Relaxed point defects in WBSe2S (R3m)

Each is one defect in a periodic cell, named by the atoms that it adds and removes. Nearby atoms may have rearranged, and its site needn't be the most stable one. Unless it was free, the lattice is the bulk crystal's, which may come from another functional.

One interstitial H atom (B18HS18Se36W18, charge +1), relaxed in r2SCAN+rVV10:
91
Lattice="-4.8141 -8.3383 0 4.8141 -8.3383 0 1.6047 0.9265 20.0921" pbc="T T T"
Se 1.6 -13.902 0.083
Se -0.005 -11.122 0.083
Se 3.205 -11.122 0.083
Se -1.609 -8.342 0.083
Se 1.599 -8.342 0.083
Se 4.809 -8.343 0.083
Se -0.005 -5.563 0.084
Se 3.204 -5.563 0.083
Se 1.6 -2.784 0.083
W -0.019 -12.975 1.782
W -1.624 -10.195 1.782
W 1.586 -10.195 1.782
W -3.228 -7.416 1.782
W -0.02 -7.416 1.783
W 3.19 -7.416 1.782
W -1.624 -4.637 1.782
W 1.586 -4.636 1.782
W -0.019 -1.857 1.782
Se 1.596 -13.902 3.48
Se -0.009 -11.123 3.48
Se 3.201 -11.123 3.479
Se -1.614 -8.343 3.481
Se 1.596 -8.343 3.48
Se 4.805 -8.344 3.479
Se -0.009 -5.564 3.48
Se 3.201 -5.564 3.48
Se 1.596 -2.784 3.48
Se 0.016 -12.969 6.744
Se -1.585 -10.19 6.749
Se 1.605 -10.177 6.733
Se 0.018 -7.411 6.746
Se 3.227 -7.405 6.745
Se -1.583 -4.652 6.736
Se 1.63 -4.634 6.745
Se 0.038 -1.842 6.736
Se -3.193 -7.408 6.752
W 0.004 -14.817 8.453
W 1.589 -12.055 8.452
W -1.594 -12.041 8.452
H 3.217 -11.115 8.462
W -3.196 -9.259 8.452
W -0.002 -9.259 8.451
W 3.217 -9.237 8.453
W -1.599 -6.491 8.452
W 1.607 -6.488 8.452
W 0.031 -3.717 8.453
Se 0.013 -12.971 10.162
Se -1.587 -10.19 10.155
Se 1.602 -10.175 10.171
Se -3.194 -7.408 10.152
Se 0.014 -7.412 10.157
Se 3.225 -7.403 10.161
Se -1.584 -4.653 10.171
Se 1.631 -4.637 10.161
Se 0.038 -1.841 10.168
S 1.598 -12.044 13.482
S -0.006 -9.264 13.483
S 3.203 -9.264 13.483
S -1.611 -6.485 13.482
S 1.599 -6.485 13.483
S 4.808 -6.484 13.482
S -0.006 -3.705 13.483
S 3.203 -3.705 13.483
S 1.599 -0.926 13.482
B -0.004 -12.97 14.286
B -1.608 -10.19 14.286
B 1.601 -10.19 14.286
B -3.213 -7.411 14.286
B -0.004 -7.411 14.286
B 3.206 -7.411 14.286
B -1.608 -4.631 14.286
B 1.601 -4.631 14.286
B -0.003 -1.852 14.286
B 0.009 -12.969 15.98
B -1.596 -10.19 15.979
B 1.614 -10.19 15.979
B -3.201 -7.41 15.979
B 0.009 -7.41 15.979
B 3.218 -7.41 15.979
B -1.596 -4.631 15.979
B 1.614 -4.631 15.979
B 0.009 -1.851 15.979
S 1.616 -13.895 16.78
S 0.011 -11.116 16.78
S 3.221 -11.116 16.78
S -1.593 -8.337 16.779
S 1.616 -8.337 16.78
S 4.826 -8.337 16.78
S 0.011 -5.557 16.78
S 3.221 -5.557 16.78
S 1.616 -2.778 16.78

One interstitial H atom (B18HS18Se36W18, charge -1), loosely relaxed in r2SCAN+rVV10:
91
Lattice="-4.8141 -8.3383 0 4.8141 -8.3383 0 1.6047 0.9265 20.0921" pbc="T T T"
Se 1.601 -13.9 0.062
Se 0 -11.117 0.063
Se 3.205 -11.12 0.063
Se -1.607 -8.341 0.061
Se 1.603 -8.34 0.064
Se 4.809 -8.341 0.064
Se -0.004 -5.562 0.061
Se 3.205 -5.565 0.065
Se 1.597 -2.78 0.063
W -0.017 -12.971 1.762
W -1.623 -10.195 1.761
W 1.59 -10.192 1.765
W -3.225 -7.415 1.762
W -0.018 -7.415 1.763
W 3.194 -7.413 1.766
W -1.622 -4.635 1.763
W 1.586 -4.636 1.762
W -0.018 -1.855 1.765
Se 1.599 -13.9 3.461
Se -0.005 -11.119 3.462
Se 3.204 -11.123 3.464
Se -1.61 -8.341 3.462
Se 1.599 -8.34 3.465
Se 4.81 -8.341 3.464
Se -0.006 -5.562 3.462
Se 3.204 -5.56 3.463
Se 1.599 -2.782 3.463
Se 0.029 -12.966 6.784
Se -1.575 -10.186 6.783
Se 1.634 -10.186 6.785
Se -3.182 -7.409 6.782
Se 0.028 -7.409 6.783
Se 3.239 -7.408 6.783
Se -1.578 -4.628 6.783
Se 1.633 -4.628 6.782
Se 0.028 -1.848 6.783
W 0.017 -14.819 8.481
W -1.59 -12.041 8.481
W 1.62 -12.038 8.483
W -3.195 -9.263 8.481
W 0.015 -9.262 8.482
W 3.227 -9.259 8.484
W -1.589 -6.482 8.48
W 1.622 -6.482 8.48
W 0.016 -3.702 8.48
Se 0.027 -12.967 10.183
Se -1.577 -10.187 10.183
Se 1.633 -10.185 10.188
Se -3.181 -7.408 10.183
Se 0.028 -7.407 10.182
Se 3.239 -7.405 10.185
Se -1.576 -4.629 10.181
Se 1.632 -4.628 10.182
Se 0.029 -1.849 10.184
S 1.631 -12.097 13.444
S 3.379 -9.156 13.377
S -0.027 -9.208 13.453
S -1.586 -6.472 13.492
S 1.624 -6.476 13.482
S 4.831 -6.455 13.51
S 0.008 -3.68 13.483
S 3.202 -3.707 13.489
S 1.639 -0.917 13.512
B 3.283 -7.444 14.25
B -0.005 -1.767 14.25
B 0.045 -12.971 14.297
B -1.594 -10.14 14.3
B -3.191 -7.397 14.289
B 0.027 -7.403 14.269
B -1.59 -4.612 14.267
B 1.614 -4.623 14.266
B 1.06 -10.505 14.443
H 0.082 -11.079 14.73
B 3.238 -7.42 15.946
B 0.006 -1.825 15.945
B 0.011 -12.955 16.021
B -1.585 -10.187 16.022
B 1.567 -10.214 16.034
B -3.183 -7.397 15.984
B 0.027 -7.405 15.965
B -1.588 -4.615 15.964
B 1.62 -4.623 15.961
S 1.636 -13.886 16.798
S 3.221 -11.102 16.757
S -1.579 -8.317 16.798
S 1.63 -8.34 16.754
S 4.838 -8.325 16.78
S 3.221 -5.57 16.768
S 0.023 -5.548 16.768
S 1.599 -2.764 16.768
S -0.045 -11.14 16.982

One interstitial H atom (B18HS18Se36W18, atomic moments summing to 0.8 μB), loosely relaxed in r2SCAN+rVV10:
91
Lattice="-4.8141 -8.3383 0 4.8141 -8.3383 0 1.6047 0.9265 20.0921" pbc="T T T"
Se 1.605 -13.9 0.083
Se -0.002 -11.119 0.086
Se 3.21 -11.119 0.084
Se -1.604 -8.339 0.084
Se 1.602 -8.341 0.083
Se 4.815 -8.34 0.084
Se -0.001 -5.561 0.086
Se 3.207 -5.561 0.083
Se 1.605 -2.782 0.085
W -0.015 -12.975 1.778
W -1.62 -10.194 1.78
W 1.592 -10.194 1.78
W -3.223 -7.416 1.779
W -0.014 -7.414 1.78
W 3.195 -7.415 1.778
W -1.621 -4.635 1.781
W 1.591 -4.635 1.783
W -0.014 -1.856 1.781
Se 1.597 -13.9 3.478
Se -0.008 -11.123 3.478
Se 3.204 -11.122 3.481
Se -1.611 -8.341 3.477
Se 1.598 -8.342 3.477
Se 4.808 -8.342 3.478
Se -0.008 -5.562 3.48
Se 3.206 -5.565 3.477
Se 1.598 -2.783 3.481
Se 1.579 -10.169 6.725
Se 1.659 -4.656 6.697
Se -1.577 -4.633 6.746
Se 0.026 -1.862 6.744
Se 0.015 -12.969 6.753
Se -1.599 -10.185 6.758
Se -3.196 -7.407 6.756
Se 0.004 -7.409 6.756
Se 3.222 -7.407 6.756
W 0.006 -14.82 8.455
W -1.617 -12.05 8.455
W 1.574 -12.024 8.453
H 3.163 -11.093 8.478
W -3.212 -9.261 8.452
W 0 -9.262 8.455
W 3.182 -9.249 8.452
W -1.607 -6.482 8.455
W 1.601 -6.464 8.455
W 0.132 -3.783 8.452
Se -1.603 -10.185 10.148
Se 0.014 -12.97 10.156
Se 1.584 -10.172 10.183
Se -3.201 -7.412 10.15
Se 0.004 -7.41 10.155
Se 3.217 -7.408 10.152
Se 1.654 -4.656 10.214
Se -1.581 -4.632 10.158
Se 0.019 -1.867 10.158
S 1.6 -12.043 13.481
S -0.005 -9.264 13.483
S 3.204 -9.264 13.481
S -1.61 -6.485 13.481
S 1.599 -6.486 13.484
S 4.809 -6.484 13.482
S -0.005 -3.705 13.482
S 3.206 -3.705 13.483
S 1.6 -0.926 13.48
B -0.002 -12.97 14.285
B -1.608 -10.19 14.285
B 1.602 -10.19 14.285
B -3.212 -7.411 14.284
B -0.004 -7.411 14.286
B 3.207 -7.411 14.285
B -1.607 -4.632 14.285
B 1.602 -4.632 14.284
B -0.002 -1.852 14.284
B 0.01 -12.969 15.978
B -1.595 -10.19 15.977
B 1.615 -10.19 15.977
B -3.2 -7.411 15.977
B 0.009 -7.41 15.978
B 3.22 -7.411 15.977
B -1.595 -4.631 15.977
B 1.615 -4.631 15.977
B 0.01 -1.851 15.977
S 1.617 -13.896 16.78
S 0.012 -11.116 16.78
S 3.222 -11.116 16.78
S -1.593 -8.337 16.781
S 1.617 -8.337 16.78
S 4.827 -8.337 16.78
S 0.012 -5.557 16.78
S 3.222 -5.557 16.78
S 1.617 -2.778 16.779
